Relaxed surfaces of Pt3GeGa5 (P3m1)

Miller indices refer to the conventional cell with roughly a = 4.2 Å, c = 10.3 Å. A slab's termination, or an adsorbate's site, needn't be the most stable one. Unless it was free, the lattice is the bulk crystal's, which may come from another functional.

A (0001) slab (5 Ga, 1 Ge and 3 Pt atoms), relaxed in RPBE with the first 3 atoms held:
9
Lattice="4.3014 0 0 -2.1507 3.7251 0 0 0 22.9255" pbc="T T F"
Ga 2.151 1.242 10.551
Pt 0 2.483 11.46
Ga 0 0 12.321
Ga 0 0 7.245
Pt 2.151 1.242 7.928
Ga 0 2.483 8.804
Ga 0 2.483 14.085
Pt 0 0 14.957
Ge 2.151 1.242 15.731

A (0001) slab with CO added as an adsorbate (1 C, 15 Ga, 3 Ge, 1 O and 9 Pt atoms), relaxed in RPBE with the first 18 atoms held:
29
Lattice="0 7.4502 0 -6.4521 3.7251 0 0 0 22.9255" pbc="T T F"
Ge -2.151 1.242 5.945
Ge -4.301 4.967 5.945
Ge 0 4.967 5.945
Pt 0 0 6.719
Pt -2.151 3.725 6.719
Pt -4.301 7.45 6.719
Ga -4.301 2.483 7.591
Ga 0 2.483 7.591
Ga -2.151 6.208 7.591
Ga 0 0 9.354
Ga -2.151 3.725 9.354
Ga -4.301 7.45 9.354
Pt -4.301 2.483 10.216
Pt 0 2.483 10.216
Pt -2.151 6.208 10.216
Ga -2.151 1.242 11.124
Ga -4.301 4.967 11.124
Ga 0 4.967 11.124
Ga -4.301 2.62 12.856
Ga -6.336 6.141 12.856
Ga -2.267 6.141 12.856
Pt -2.151 1.242 13.674
Pt 0 4.967 13.674
Pt -4.302 4.967 14.333
Ga -2.05 3.667 14.355
Ga -0.101 7.392 14.353
Ga -4.301 7.567 14.352
C -4.304 4.973 16.245
O -4.306 4.977 17.406

A (0001) slab with CO added as an adsorbate (1 C, 15 Ga, 3 Ge, 1 O and 9 Pt atoms), relaxed in RPBE with the first 18 atoms held:
29
Lattice="0 7.4502 0 -6.4521 3.7251 0 0 0 22.9255" pbc="T T F"
Ge -2.151 1.242 5.945
Ge -4.301 4.967 5.945
Ge 0 4.967 5.945
Pt 0 0 6.719
Pt -2.151 3.725 6.719
Pt -4.301 7.45 6.719
Ga -4.301 2.483 7.591
Ga 0 2.483 7.591
Ga -2.151 6.208 7.591
Ga 0 0 9.354
Ga -2.151 3.725 9.354
Ga -4.301 7.45 9.354
Pt -4.301 2.483 10.216
Pt 0 2.483 10.216
Pt -2.151 6.208 10.216
Ga -2.151 1.242 11.124
Ga -4.301 4.967 11.124
Ga 0 4.967 11.124
Ga -4.302 2.485 12.869
Ga 0 2.482 12.869
Ga -2.15 6.21 12.869
Pt -2.157 1.246 13.713
Pt -4.295 4.971 13.713
Pt 0 4.96 13.711
Ga -2.15 3.726 14.429
Ga 0 7.449 14.381
Ga -4.302 7.451 14.429
C 0 0.058 16.537
O 0 0.14 17.683

A (0001) slab (15 Ga, 3 Ge and 9 Pt atoms), relaxed in RPBE with the first 18 atoms held:
27
Lattice="0 7.4502 0 -6.4521 3.7251 0 0 0 22.9255" pbc="T T F"
Ge -2.151 1.242 5.945
Ge -4.301 4.967 5.945
Ge 0 4.967 5.945
Pt 0 0 6.719
Pt -2.151 3.725 6.719
Pt -4.301 7.45 6.719
Ga -4.301 2.483 7.591
Ga 0 2.483 7.591
Ga -2.151 6.208 7.591
Ga 0 0 9.354
Ga -2.151 3.725 9.354
Ga -4.301 7.45 9.354
Pt -4.301 2.483 10.216
Pt 0 2.483 10.216
Pt -2.151 6.208 10.216
Ga -2.151 1.242 11.124
Ga -4.301 4.967 11.124
Ga 0 4.967 11.124
Ga -4.301 2.485 12.863
Ga -0.001 2.484 12.863
Ga -2.15 6.208 12.863
Pt -2.151 1.242 13.738
Pt -4.302 4.967 13.739
Pt 0 4.967 13.738
Ga 0 0 14.445
Ga -2.151 3.725 14.446
Ga -4.301 7.451 14.443
